Relaxed structures from a DFT study of these cases:
- (ethylcyclopentadienyl)(pyrrolyl)ruthenium adsorbed on AlN(0001), with NH2 on three in four of the top Al atoms and NH3 on the rest
- the reaction N-H* + Ru(EtCp)(NC4H4) → N-Ru(EtCp)* + pyrrole (Ru(EtCp)(NC4H4) = (ethylcyclopentadienyl)(pyrrolyl)ruthenium) on AlN(0001), with NH2 on three in four of the top Al atoms and NH3 on the rest
- the reaction N-H* + Ru(EtCp)(NC4H4) → N-Ru(NC4H4)* + EtCpH (Ru(EtCp)(NC4H4) = (ethylcyclopentadienyl)(pyrrolyl)ruthenium) on AlN(0001), with NH2 on three in four of the top Al atoms and NH3 on the rest

They can include metastable forms and reference structures, such as a clean host or a free molecule. Learned potentials proposed many of the starting structures, and made any amorphous part.

A slab (Al48C11H49N61Ru), relaxed in r2SCAN+rVV10 with the first 57 atoms held:
170
Lattice="10.7517 0 0 -5.3759 9.3113 0 0 0 32.5" pbc="T T F"
H 1.787 0.009 6
H -0.886 1.552 6
H 1.786 3.095 6
H 7.163 3.113 6
H 4.49 4.656 6
H 1.787 6.216 6
H 7.163 6.199 6
H -0.885 7.759 6
H 1.787 9.303 6
N 7.169 0.002 7.022
N 4.48 1.552 7.023
N 9.854 1.552 7.022
N 1.793 3.106 7.022
N 7.169 3.103 7.022
N -0.896 4.656 7.023
N 4.478 4.656 7.022
N -3.583 6.209 7.023
N 1.793 6.206 7.022
N -0.897 7.76 7.023
N 4.48 7.759 7.023
N -3.583 9.31 7.023
Al 3.621 0.063 7.587
Al 0.896 1.552 7.617
Al 6.199 1.552 7.587
Al 3.62 3.04 7.587
Al -1.755 3.167 7.587
Al 0.823 4.656 7.587
Al 6.272 4.656 7.617
Al -1.755 6.144 7.587
Al 3.62 6.271 7.587
Al 0.896 7.76 7.617
Al 6.199 7.759 7.587
Al 3.621 9.248 7.587
N 3.584 0 9.482
N 8.96 0 9.482
N 0.896 1.552 9.482
N 6.272 1.552 9.482
N -1.792 3.104 9.482
N 3.584 3.104 9.482
N 0.896 4.656 9.482
N 6.272 4.656 9.482
N -1.792 6.208 9.482
N 3.584 6.208 9.482
N -4.48 7.759 9.482
N 0.896 7.759 9.482
Al 1.792 0 10.07
Al 7.168 0 10.07
Al -0.896 1.552 10.07
Al 4.48 1.552 10.07
Al 1.792 3.104 10.07
Al 7.168 3.104 10.07
Al -0.896 4.656 10.07
Al 4.48 4.656 10.07
Al -3.584 6.208 10.07
Al 1.792 6.208 10.07
Al -0.896 7.759 10.07
Al 4.48 7.759 10.07
N 1.791 0.008 11.945
N 7.162 6.204 11.945
N -0.889 7.758 11.945
N 7.164 0 11.952
N -0.892 1.55 11.952
N 4.481 1.555 11.957
N 1.787 3.103 11.951
N 7.17 3.108 11.951
N -0.894 4.654 11.958
N 4.483 4.652 11.951
N 1.794 6.213 11.951
N 4.478 7.76 11.958
Al 8.954 0.005 12.568
Al 0.895 1.554 12.583
Al 6.278 1.557 12.568
Al 3.576 3.107 12.566
Al 8.961 3.097 12.568
Al 0.904 4.662 12.567
Al 6.272 4.654 12.581
Al -1.797 6.212 12.551
Al 3.586 6.2 12.566
Al -4.473 7.764 12.552
Al 0.899 7.76 12.581
Al -1.792 9.306 12.552
N -1.804 6.213 14.425
N -4.47 7.77 14.427
N -1.79 9.302 14.426
N 8.949 -0.001 14.454
N 0.896 1.555 14.462
N 6.275 1.565 14.453
N -1.783 3.096 14.453
N 3.566 3.1 14.451
N 0.904 4.676 14.452
N 6.271 4.654 14.458
N 3.599 6.195 14.452
N 0.899 7.76 14.46
Al 4.475 1.546 14.971
Al -0.898 4.666 14.97
Al 4.491 7.76 14.97
Al 1.802 0.006 15.064
Al 7.155 0.006 15.089
Al 9.86 1.541 15.094
Al 1.771 3.112 15.085
Al 7.18 3.114 15.093
Al 4.488 4.633 15.081
Al 1.811 6.227 15.084
Al 7.159 6.213 15.057
Al -0.897 7.752 15.057
N 1.877 0.093 16.927
N 7.004 0.06 16.935
N 9.894 1.39 16.941
N 4.423 1.467 16.903
N 1.595 3.159 16.925
N 7.286 3.221 16.937
N 4.532 4.442 16.924
N -0.948 4.763 16.894
N 7.047 6.241 16.919
N 1.95 6.367 16.928
N -0.857 7.648 16.916
N 4.582 7.757 16.903
H 1.03 0.562 17.247
H 5.214 0.886 17.211
H 3.522 1.022 17.18
H -1.846 4.382 17.214
H 7.058 5.274 17.242
H -0.88 5.766 17.173
H 5.421 7.204 17.178
H -0.02 8.136 17.232
H 4.685 8.733 17.211
H 4.516 2.416 17.274
H -0.188 4.216 17.301
H 3.713 7.358 17.27
H 7.185 0.928 17.417
H 9.051 1.134 17.432
H 1.746 4.03 17.413
H 3.664 4.182 17.373
H 2.588 5.733 17.389
H -2.883 6.646 17.353
H -1.612 8.136 17.384
H -3.534 8.501 17.386
H -0.349 2.096 17.459
H 1.89 2.391 17.512
H 7.954 2.67 17.454
H 6.428 3.328 17.462
H 5.022 5.105 17.51
H 1.118 6.456 17.498
H 1.982 8.586 17.465
H -2.674 7.332 19.301
H -0.566 8.643 19.683
H 1.485 4.083 19.899
H 0.81 6.697 19.916
C 0.487 4.483 19.99
C 0.126 5.867 19.996
C -0.713 3.715 20.128
H -0.774 2.637 20.151
C -1.807 4.63 20.226
C -1.295 5.966 20.153
C -2.109 7.22 20.233
H 7.904 4.365 20.341
H 3.444 0.04 20.542
C -1.286 8.474 20.487
H -2.856 7.098 21.023
H -0.74 8.391 21.429
Ru -0.44 4.959 21.882
H 1.913 4.318 23.541
H 0.988 6.894 23.505
C 0.887 4.643 23.606
C 0.412 5.985 23.576
N -0.964 6.036 23.707
H -0.298 2.75 23.836
C -0.267 3.825 23.759
C -1.374 4.72 23.812
H -2.417 4.481 23.956

A slab (Al48H36N60), relaxed in r2SCAN+rVV10 with the first 57 atoms held:
144
Lattice="10.7517 0 0 -5.3759 9.3113 0 0 0 32.5" pbc="T T F"
H 1.787 0.009 6
H -0.886 1.552 6
H 1.786 3.095 6
H 7.163 3.113 6
H 4.49 4.656 6
H 1.787 6.216 6
H 7.163 6.199 6
H -0.885 7.759 6
H 1.787 9.303 6
N 7.169 0.002 7.022
N 4.48 1.552 7.023
N 9.854 1.552 7.022
N 1.793 3.106 7.022
N 7.169 3.103 7.022
N -0.896 4.656 7.023
N 4.478 4.656 7.022
N -3.583 6.209 7.023
N 1.793 6.206 7.022
N -0.897 7.76 7.023
N 4.48 7.759 7.023
N -3.583 9.31 7.023
Al 3.621 0.063 7.587
Al 0.896 1.552 7.617
Al 6.199 1.552 7.587
Al 3.62 3.04 7.587
Al -1.755 3.167 7.587
Al 0.823 4.656 7.587
Al 6.272 4.656 7.617
Al -1.755 6.144 7.587
Al 3.62 6.271 7.587
Al 0.896 7.76 7.617
Al 6.199 7.759 7.587
Al 3.621 9.248 7.587
N 3.584 0 9.482
N 8.96 0 9.482
N 0.896 1.552 9.482
N 6.272 1.552 9.482
N -1.792 3.104 9.482
N 3.584 3.104 9.482
N 0.896 4.656 9.482
N 6.272 4.656 9.482
N -1.792 6.208 9.482
N 3.584 6.208 9.482
N -4.48 7.759 9.482
N 0.896 7.759 9.482
Al 1.792 0 10.07
Al 7.168 0 10.07
Al -0.896 1.552 10.07
Al 4.48 1.552 10.07
Al 1.792 3.104 10.07
Al 7.168 3.104 10.07
Al -0.896 4.656 10.07
Al 4.48 4.656 10.07
Al -3.584 6.208 10.07
Al 1.792 6.208 10.07
Al -0.896 7.759 10.07
Al 4.48 7.759 10.07
N 1.786 3.101 11.95
N 4.479 4.656 11.949
N 7.163 6.21 11.947
N -0.889 7.758 11.946
N 1.787 0.003 11.95
N -0.893 1.548 11.953
N 4.479 1.55 11.955
N 7.167 3.109 11.954
N -0.893 4.657 11.955
N 1.797 6.213 11.952
N 4.481 7.758 11.956
N 1.793 9.306 11.951
Al 6.275 1.546 12.549
Al 0.895 1.551 12.583
Al -1.785 3.099 12.551
Al 3.576 3.108 12.561
Al 0.907 4.662 12.564
Al 6.264 4.666 12.564
Al -1.797 6.213 12.552
Al 3.588 6.209 12.585
Al 0.9 7.757 12.581
Al 6.268 7.762 12.579
Al -1.798 9.302 12.554
Al 3.587 9.305 12.58
N 6.273 1.555 14.437
N -1.79 3.108 14.44
N 3.57 3.094 14.44
N 0.902 4.67 14.446
N 6.268 4.663 14.439
N -1.793 6.21 14.43
N -1.795 9.295 14.431
N 0.891 1.552 14.464
N 3.598 6.196 14.467
N -4.471 7.76 14.461
N 0.899 7.76 14.458
N 3.584 9.307 14.46
Al 4.47 1.54 14.966
Al 7.158 3.111 14.966
Al -0.892 4.665 14.961
Al 1.793 0.003 15.074
Al 9.849 1.541 15.085
Al 1.779 3.105 15.079
Al 4.483 4.634 15.088
Al -3.577 6.209 15.065
Al 1.815 6.22 15.091
Al 4.49 7.75 15.106
Al -0.89 7.753 15.058
Al 1.795 9.309 15.08
N 1.908 0.137 16.936
N 7.035 0.066 16.937
N 4.487 1.474 16.894
N 9.701 1.658 16.943
N 1.625 3.206 16.923
N 7.274 3.177 16.901
N 4.593 4.351 16.921
N -0.802 4.772 16.906
N -3.488 6.045 16.919
N 1.938 6.223 16.921
N -0.821 7.638 16.92
N 4.643 7.676 16.945
H 7.282 4.207 17.117
H -0.705 5.795 17.122
H 5.32 0.93 17.191
H 3.611 1.008 17.195
H 4.531 2.453 17.225
H 8.151 2.672 17.169
H 0.028 4.236 17.203
H 1.154 0.683 17.338
H -0.276 2.183 17.345
H 1.877 4.134 17.262
H -0.013 8.143 17.272
H 5.37 8.265 17.327
H 1.881 8.453 17.301
H 7.691 0.694 17.385
H 9.693 0.749 17.39
H 6.482 2.8 17.405
H 3.681 4.305 17.355
H -1.6 4.441 17.43
H 5.103 5.059 17.433
H 2.843 6.169 17.364
H 6.434 6.429 17.365
H -2.683 6.45 17.379
H -1.603 8.07 17.397
H -3.461 8.569 17.44
H 2.039 2.51 17.527
H 3.819 7.808 17.514
H 1.226 6.439 17.6

A slab (Al48C7H44N60Ru), relaxed in r2SCAN+rVV10 with the first 57 atoms held:
160
Lattice="10.7517 0 0 -5.3759 9.3113 0 0 0 32.5" pbc="T T F"
H 1.787 0.009 6
H -0.886 1.552 6
H 1.786 3.095 6
H 7.163 3.113 6
H 4.49 4.656 6
H 1.787 6.216 6
H 7.163 6.199 6
H -0.885 7.759 6
H 1.787 9.303 6
N 7.169 0.002 7.022
N 4.48 1.552 7.023
N 9.854 1.552 7.022
N 1.793 3.106 7.022
N 7.169 3.103 7.022
N -0.896 4.656 7.023
N 4.478 4.656 7.022
N -3.583 6.209 7.023
N 1.793 6.206 7.022
N -0.897 7.76 7.023
N 4.48 7.759 7.023
N -3.583 9.31 7.023
Al 3.621 0.063 7.587
Al 0.896 1.552 7.617
Al 6.199 1.552 7.587
Al 3.62 3.04 7.587
Al -1.755 3.167 7.587
Al 0.823 4.656 7.587
Al 6.272 4.656 7.617
Al -1.755 6.144 7.587
Al 3.62 6.271 7.587
Al 0.896 7.76 7.617
Al 6.199 7.759 7.587
Al 3.621 9.248 7.587
N 3.584 0 9.482
N 8.96 0 9.482
N 0.896 1.552 9.482
N 6.272 1.552 9.482
N -1.792 3.104 9.482
N 3.584 3.104 9.482
N 0.896 4.656 9.482
N 6.272 4.656 9.482
N -1.792 6.208 9.482
N 3.584 6.208 9.482
N -4.48 7.759 9.482
N 0.896 7.759 9.482
Al 1.792 0 10.07
Al 7.168 0 10.07
Al -0.896 1.552 10.07
Al 4.48 1.552 10.07
Al 1.792 3.104 10.07
Al 7.168 3.104 10.07
Al -0.896 4.656 10.07
Al 4.48 4.656 10.07
Al -3.584 6.208 10.07
Al 1.792 6.208 10.07
Al -0.896 7.759 10.07
Al 4.48 7.759 10.07
N 1.79 0.006 11.947
N 7.169 3.111 11.949
N 7.163 6.205 11.946
N -0.89 7.757 11.947
N -0.892 1.55 11.95
N 4.48 1.553 11.954
N 1.787 3.102 11.954
N -0.895 4.656 11.958
N 4.482 4.653 11.951
N 1.793 6.21 11.953
N 4.478 7.758 11.959
N 1.79 9.307 11.951
Al 8.957 0.005 12.564
Al 0.895 1.551 12.583
Al 6.278 1.556 12.556
Al 3.579 3.106 12.564
Al 8.96 3.098 12.564
Al 0.901 4.659 12.568
Al 6.27 4.656 12.58
Al -1.798 6.212 12.557
Al 3.584 6.2 12.571
Al -4.474 7.762 12.557
Al 0.897 7.757 12.582
Al -1.793 9.305 12.554
N 8.956 0.004 14.45
N 6.278 1.562 14.431
N -1.784 3.096 14.447
N 3.574 3.097 14.449
N -1.804 6.211 14.435
N -4.472 7.769 14.434
N -1.79 9.3 14.43
N 0.893 1.552 14.464
N 0.899 4.666 14.457
N 6.267 4.659 14.456
N 3.593 6.197 14.459
N 0.897 7.755 14.46
Al 4.486 1.542 14.97
Al -0.902 4.661 14.979
Al 4.487 7.765 14.978
Al 1.8 0.005 15.069
Al 7.156 0.009 15.074
Al 9.848 1.543 15.088
Al 1.782 3.105 15.073
Al 7.174 3.112 15.078
Al 4.486 4.634 15.088
Al 1.803 6.218 15.088
Al 7.156 6.212 15.068
Al -0.895 7.751 15.067
N 7.043 0.009 16.918
N 1.892 0.062 16.929
N 4.523 1.453 16.901
N 1.637 3.14 16.92
N 7.277 3.224 16.91
N 4.517 4.451 16.93
N -0.989 4.753 16.913
N 7.023 6.228 16.931
N 1.908 6.309 16.94
N -0.865 7.646 16.929
N 4.541 7.728 16.91
N -0.87 1.579 16.974
H -0.056 2.242 17.148
H 5.38 0.919 17.16
H 3.666 0.97 17.221
H -1.889 4.322 17.19
H 7.049 5.257 17.243
H -0.959 5.762 17.176
H 5.388 7.181 17.178
H 3.684 7.275 17.241
H 1.114 0.579 17.33
H 4.578 2.406 17.269
H -0.05 8.137 17.289
H 1.879 8.382 17.252
H 4.586 8.663 17.339
H 7.702 0.619 17.395
H 7.845 2.55 17.411
H 6.393 3.338 17.388
H 1.738 4.031 17.384
H -0.23 4.241 17.357
H 3.666 4.167 17.393
H 2.562 5.7 17.41
H -2.946 6.655 17.413
H -1.644 8.124 17.37
H -3.565 8.465 17.371
H 2.029 2.413 17.504
H 5.03 5.089 17.523
H 1.076 6.407 17.507
Ru 9.757 1.315 18.836
H 6.415 1.369 19.266
H 2.676 8.452 19.444
H 7.39 3.72 19.587
C 3.299 9.201 19.912
H 5.711 3.57 20.111
H 5.31 8.202 20.07
C 6.835 1.722 20.213
C 8.23 1.199 20.33
C 6.732 3.239 20.313
C 4.685 9.063 20.258
C -0.279 0.967 20.874
C 9.356 1.847 20.923
H 6.228 1.26 21.003
H 0.725 1.204 21.191
H -1.377 2.863 21.286
H 7.003 3.591 21.31

A slab (Al48C7H44N60Ru), relaxed in r2SCAN+rVV10 with the first 57 atoms held:
160
Lattice="10.7517 0 0 -5.3759 9.3113 0 0 0 32.5" pbc="T T F"
H 1.787 0.009 6
H -0.886 1.552 6
H 1.786 3.095 6
H 7.163 3.113 6
H 4.49 4.656 6
H 1.787 6.216 6
H 7.163 6.199 6
H -0.885 7.759 6
H 1.787 9.303 6
N 7.169 0.002 7.022
N 4.48 1.552 7.023
N 9.854 1.552 7.022
N 1.793 3.106 7.022
N 7.169 3.103 7.022
N -0.896 4.656 7.023
N 4.478 4.656 7.022
N -3.583 6.209 7.023
N 1.793 6.206 7.022
N -0.897 7.76 7.023
N 4.48 7.759 7.023
N -3.583 9.31 7.023
Al 3.621 0.063 7.587
Al 0.896 1.552 7.617
Al 6.199 1.552 7.587
Al 3.62 3.04 7.587
Al -1.755 3.167 7.587
Al 0.823 4.656 7.587
Al 6.272 4.656 7.617
Al -1.755 6.144 7.587
Al 3.62 6.271 7.587
Al 0.896 7.76 7.617
Al 6.199 7.759 7.587
Al 3.621 9.248 7.587
N 3.584 0 9.482
N 8.96 0 9.482
N 0.896 1.552 9.482
N 6.272 1.552 9.482
N -1.792 3.104 9.482
N 3.584 3.104 9.482
N 0.896 4.656 9.482
N 6.272 4.656 9.482
N -1.792 6.208 9.482
N 3.584 6.208 9.482
N -4.48 7.759 9.482
N 0.896 7.759 9.482
Al 1.792 0 10.07
Al 7.168 0 10.07
Al -0.896 1.552 10.07
Al 4.48 1.552 10.07
Al 1.792 3.104 10.07
Al 7.168 3.104 10.07
Al -0.896 4.656 10.07
Al 4.48 4.656 10.07
Al -3.584 6.208 10.07
Al 1.792 6.208 10.07
Al -0.896 7.759 10.07
Al 4.48 7.759 10.07
N 1.79 0.009 11.947
N -0.892 1.551 11.945
N 7.166 6.202 11.946
N -0.888 7.76 11.948
N 4.48 1.552 11.961
N 1.787 3.104 11.952
N 7.163 3.106 11.952
N -0.896 4.654 11.957
N 4.481 4.652 11.951
N 1.791 6.214 11.952
N 4.481 7.754 11.954
N 1.792 9.31 11.952
Al 8.964 0.003 12.557
Al 0.891 1.556 12.587
Al 6.277 1.553 12.568
Al 3.576 3.107 12.568
Al 8.957 3.094 12.565
Al 0.9 4.66 12.565
Al 6.269 4.655 12.582
Al -1.794 6.213 12.556
Al 3.583 6.199 12.565
Al -4.471 7.761 12.55
Al 0.899 7.763 12.584
Al -1.796 9.305 12.557
N 8.954 3.094 14.44
N -1.791 6.219 14.434
N -4.463 7.764 14.424
N -1.797 9.301 14.437
N 3.596 9.301 14.431
N 6.275 1.549 14.461
N 0.887 1.56 14.464
N 3.568 3.098 14.454
N 0.896 4.673 14.451
N 6.264 4.661 14.459
N 3.587 6.195 14.45
N 0.906 7.773 14.468
Al 4.475 1.542 14.972
Al -0.907 4.653 14.966
Al 4.497 7.752 14.964
Al 1.784 0.011 15.059
Al 7.204 0.014 15.066
Al 9.838 1.539 15.126
Al 1.767 3.111 15.087
Al 7.171 3.114 15.092
Al 4.481 4.639 15.086
Al -3.582 6.212 15.06
Al 1.8 6.221 15.078
Al -0.887 7.762 15.068
N 7.37 0.028 16.949
N 1.844 0.127 16.924
N 4.309 1.527 16.914
N 1.622 3.207 16.927
N 7.198 3.247 16.922
N 4.491 4.479 16.934
N -1.003 4.68 16.895
N 7.074 6.239 16.922
N 1.889 6.346 16.931
N -0.854 7.699 16.933
N 4.642 7.667 16.881
N 9.815 1.508 16.958
H 3.361 1.107 17.117
H -1.906 4.239 17.15
H 5.507 7.113 17.114
H 4.393 2.499 17.24
H -0.976 5.656 17.225
H 1.926 8.36 17.248
H 0.994 0.587 17.252
H -0.164 2.09 17.277
H -0.239 4.123 17.285
H 7.101 5.276 17.257
H 3.815 7.264 17.315
H 4.735 8.614 17.278
H 6.618 0.525 17.405
H 4.979 0.954 17.408
H 6.304 3.431 17.362
H 1.732 4.103 17.378
H 3.619 4.254 17.391
H 2.607 5.8 17.388
H -2.892 6.685 17.383
H 0.02 7.977 17.358
H -1.573 8.22 17.421
H -3.526 8.554 17.419
H 7.717 2.569 17.475
H 5.029 5.1 17.523
H 1.058 6.311 17.505
H 1.876 2.471 17.569
Ru 8.802 0.775 18.484
H -2.095 4.195 19.279
H 6.552 2.901 19.909
H -5.187 9.014 20.044
C 9.955 0.142 20.125
H 3.227 7.647 20.076
C 3.334 8.721 20.142
H 6.6 0.128 20.346
C 7.657 0.353 20.293
C 9.667 1.532 20.279
C 8.228 1.668 20.329
C 8.229 4.207 20.282
H -0.362 2.332 20.353
H 7.585 5.084 20.366
C 7.446 2.928 20.543
H -1.707 4.322 20.997
H 7.081 2.933 21.578

A slab (Al48H36N60), relaxed in r2SCAN+rVV10 with the first 57 atoms held:
144
Lattice="10.7517 0 0 -5.3759 9.3113 0 0 0 32.5" pbc="T T F"
H 1.787 0.009 6
H -0.886 1.552 6
H 1.786 3.095 6
H 7.163 3.113 6
H 4.49 4.656 6
H 1.787 6.216 6
H 7.163 6.199 6
H -0.885 7.759 6
H 1.787 9.303 6
N 7.169 0.002 7.022
N 4.48 1.552 7.023
N 9.854 1.552 7.022
N 1.793 3.106 7.022
N 7.169 3.103 7.022
N -0.896 4.656 7.023
N 4.478 4.656 7.022
N -3.583 6.209 7.023
N 1.793 6.206 7.022
N -0.897 7.76 7.023
N 4.48 7.759 7.023
N -3.583 9.31 7.023
Al 3.621 0.063 7.587
Al 0.896 1.552 7.617
Al 6.199 1.552 7.587
Al 3.62 3.04 7.587
Al -1.755 3.167 7.587
Al 0.823 4.656 7.587
Al 6.272 4.656 7.617
Al -1.755 6.144 7.587
Al 3.62 6.271 7.587
Al 0.896 7.76 7.617
Al 6.199 7.759 7.587
Al 3.621 9.248 7.587
N 3.584 0 9.482
N 8.96 0 9.482
N 0.896 1.552 9.482
N 6.272 1.552 9.482
N -1.792 3.104 9.482
N 3.584 3.104 9.482
N 0.896 4.656 9.482
N 6.272 4.656 9.482
N -1.792 6.208 9.482
N 3.584 6.208 9.482
N -4.48 7.759 9.482
N 0.896 7.759 9.482
Al 1.792 0 10.07
Al 7.168 0 10.07
Al -0.896 1.552 10.07
Al 4.48 1.552 10.07
Al 1.792 3.104 10.07
Al 7.168 3.104 10.07
Al -0.896 4.656 10.07
Al 4.48 4.656 10.07
Al -3.584 6.208 10.07
Al 1.792 6.208 10.07
Al -0.896 7.759 10.07
Al 4.48 7.759 10.07
N 1.79 0.008 11.948
N 1.788 3.101 11.95
N 7.168 3.107 11.947
N -0.889 7.76 11.946
N 9.858 1.545 11.952
N 4.482 1.553 11.957
N -0.893 4.653 11.954
N 4.477 4.655 11.95
N 1.795 6.215 11.952
N 7.162 6.206 11.952
N 4.477 7.759 11.955
N 1.792 9.308 11.955
Al -1.789 6.211 12.538
Al 0.892 1.555 12.583
Al 6.281 1.552 12.566
Al 3.576 3.106 12.566
Al 8.961 3.093 12.561
Al 6.263 4.649 12.563
Al 0.907 4.661 12.561
Al 3.585 6.209 12.582
Al -4.486 7.771 12.557
Al 0.9 7.76 12.585
Al -1.794 9.307 12.555
Al 3.583 9.308 12.587
N 6.28 1.564 14.447
N -1.785 3.096 14.44
N 0.904 4.671 14.441
N 6.263 4.657 14.441
N -1.795 6.207 14.42
N -4.47 7.771 14.437
N -1.791 9.302 14.433
N 0.892 1.555 14.461
N 3.568 3.096 14.45
N 3.591 6.201 14.465
N 0.891 7.758 14.465
N 3.581 9.3 14.471
Al 7.164 6.21 14.946
Al 4.482 1.548 14.974
Al -0.891 4.653 14.953
Al 1.797 0.011 15.063
Al 7.161 0.003 15.098
Al 9.85 1.537 15.104
Al 1.77 3.109 15.081
Al 7.176 3.116 15.076
Al 4.476 4.64 15.081
Al 1.805 6.221 15.092
Al 4.49 7.749 15.09
Al -0.897 7.755 15.06
N 6.974 0.033 16.942
N 1.863 0.148 16.926
N 4.491 1.482 16.905
N 9.759 1.548 16.941
N 1.584 3.191 16.924
N 7.294 3.288 16.919
N 4.516 4.427 16.926
N -0.928 4.717 16.889
N 7.139 6.172 16.888
N 1.873 6.305 16.931
N -0.954 7.646 16.932
N 4.683 7.594 16.939
H 1.038 0.673 17.211
H 5.3 0.889 17.184
H 3.596 1.066 17.214
H -0.125 4.177 17.233
H -1.799 4.271 17.209
H 7.141 5.172 17.163
H -0.891 5.706 17.195
H 6.243 6.639 17.169
H 4.604 2.43 17.275
H 7.956 2.634 17.331
H 1.784 4.091 17.343
H 3.618 4.108 17.271
H -2.801 6.62 17.312
H -0.089 8.039 17.299
H -1.658 8.265 17.322
H 7.426 0.797 17.424
H 6.425 3.307 17.437
H 2.627 5.86 17.432
H 3.798 7.412 17.398
H 5.06 8.434 17.358
H 1.921 8.474 17.357
H 9.412 0.758 17.462
H -0.333 2.078 17.492
H 1.927 2.455 17.526
H 4.768 5.237 17.48
H 1.079 6.401 17.546
H -3.544 8.621 17.492

A slab (Al48C4H39N61Ru), relaxed in r2SCAN+rVV10 with the first 57 atoms held:
153
Lattice="10.7517 0 0 -5.3759 9.3113 0 0 0 32.5" pbc="T T F"
H 1.787 0.009 6
H -0.886 1.552 6
H 1.786 3.095 6
H 7.163 3.113 6
H 4.49 4.656 6
H 1.787 6.216 6
H 7.163 6.199 6
H -0.885 7.759 6
H 1.787 9.303 6
N 7.169 0.002 7.022
N 4.48 1.552 7.023
N 9.854 1.552 7.022
N 1.793 3.106 7.022
N 7.169 3.103 7.022
N -0.896 4.656 7.023
N 4.478 4.656 7.022
N -3.583 6.209 7.023
N 1.793 6.206 7.022
N -0.897 7.76 7.023
N 4.48 7.759 7.023
N -3.583 9.31 7.023
Al 3.621 0.063 7.587
Al 0.896 1.552 7.617
Al 6.199 1.552 7.587
Al 3.62 3.04 7.587
Al -1.755 3.167 7.587
Al 0.823 4.656 7.587
Al 6.272 4.656 7.617
Al -1.755 6.144 7.587
Al 3.62 6.271 7.587
Al 0.896 7.76 7.617
Al 6.199 7.759 7.587
Al 3.621 9.248 7.587
N 3.584 0 9.482
N 8.96 0 9.482
N 0.896 1.552 9.482
N 6.272 1.552 9.482
N -1.792 3.104 9.482
N 3.584 3.104 9.482
N 0.896 4.656 9.482
N 6.272 4.656 9.482
N -1.792 6.208 9.482
N 3.584 6.208 9.482
N -4.48 7.759 9.482
N 0.896 7.759 9.482
Al 1.792 0 10.07
Al 7.168 0 10.07
Al -0.896 1.552 10.07
Al 4.48 1.552 10.07
Al 1.792 3.104 10.07
Al 7.168 3.104 10.07
Al -0.896 4.656 10.07
Al 4.48 4.656 10.07
Al -3.584 6.208 10.07
Al 1.792 6.208 10.07
Al -0.896 7.759 10.07
Al 4.48 7.759 10.07
N 7.169 3.104 11.95
N 7.162 6.205 11.948
N -0.891 7.759 11.943
N 1.787 0.004 11.951
N -0.889 1.549 11.954
N 4.477 1.554 11.957
N 1.792 3.101 11.951
N -0.894 4.653 11.951
N 4.482 4.657 11.953
N 1.793 6.212 11.951
N 4.477 7.762 11.958
N 1.792 9.308 11.95
Al -1.793 6.21 12.547
Al 8.957 0.004 12.58
Al 6.275 1.548 12.56
Al 0.898 1.555 12.59
Al -1.788 3.097 12.564
Al 3.579 3.109 12.567
Al 0.902 4.657 12.563
Al 6.273 4.652 12.566
Al 3.583 6.21 12.569
Al -4.481 7.762 12.564
Al 0.896 7.761 12.578
Al -1.795 9.304 12.555
N 6.265 1.549 14.44
N -1.786 3.097 14.447
N 6.274 4.646 14.444
N 0.898 4.66 14.439
N -1.796 6.207 14.418
N -4.478 7.758 14.448
N 0.89 7.761 14.449
N -1.795 9.301 14.433
N 8.952 0.004 14.467
N 0.906 1.558 14.473
N 3.586 3.114 14.46
N 3.591 6.206 14.457
Al 4.472 1.545 14.971
Al -0.895 4.658 14.972
Al 4.492 4.672 15.042
Al 7.166 6.204 15.031
Al 4.482 7.756 15.04
Al -0.889 1.542 15.104
Al 1.786 3.118 15.104
Al 7.172 3.09 15.051
Al 1.792 6.216 15.079
Al -0.895 7.749 15.062
Al -3.582 9.31 15.066
Al 1.778 9.305 15.098
N 1.894 0.04 16.933
N 6.977 0.031 16.943
N 4.421 1.394 16.913
N -0.869 1.575 16.945
N 7.31 3.112 16.911
N 1.707 3.19 16.944
N -0.851 4.747 16.913
N 7.172 6.074 16.897
N 1.897 6.215 16.878
N -0.91 7.609 16.918
N 4.517 7.821 16.938
N 4.659 4.647 16.955
H 3.547 0.854 17.133
H 8.199 2.641 17.119
H 7.327 5.071 17.083
H 5.267 0.84 17.178
H 5.402 3.98 17.168
H 0.002 4.282 17.244
H -0.848 5.764 17.165
H 5.043 8.667 17.17
H 1.151 0.626 17.303
H -2.796 6.543 17.341
H -0.061 7.959 17.344
H 3.576 7.991 17.295
H -0.192 2.151 17.428
H 4.378 2.253 17.447
H 1.9 4.089 17.378
H -1.649 4.297 17.355
H 3.804 4.314 17.405
H 2.769 6.17 17.387
H -1.649 8.119 17.386
H -3.604 8.453 17.392
H 1.751 8.455 17.417
H 7.458 0.742 17.473
H 6.637 2.627 17.492
H 9.39 0.985 17.594
H 1.98 2.446 17.569
H 1.174 6.299 17.576
Ru 5.32 6.288 17.983
N 3.721 6.32 19.25
H 3.356 8.417 19.453
H 3.451 4.224 19.582
C 3.062 5.221 19.74
C 3.011 7.415 19.67
C 1.905 7.02 20.41
C 1.936 5.609 20.452
H 1.193 7.671 20.895
H 1.251 4.957 20.972
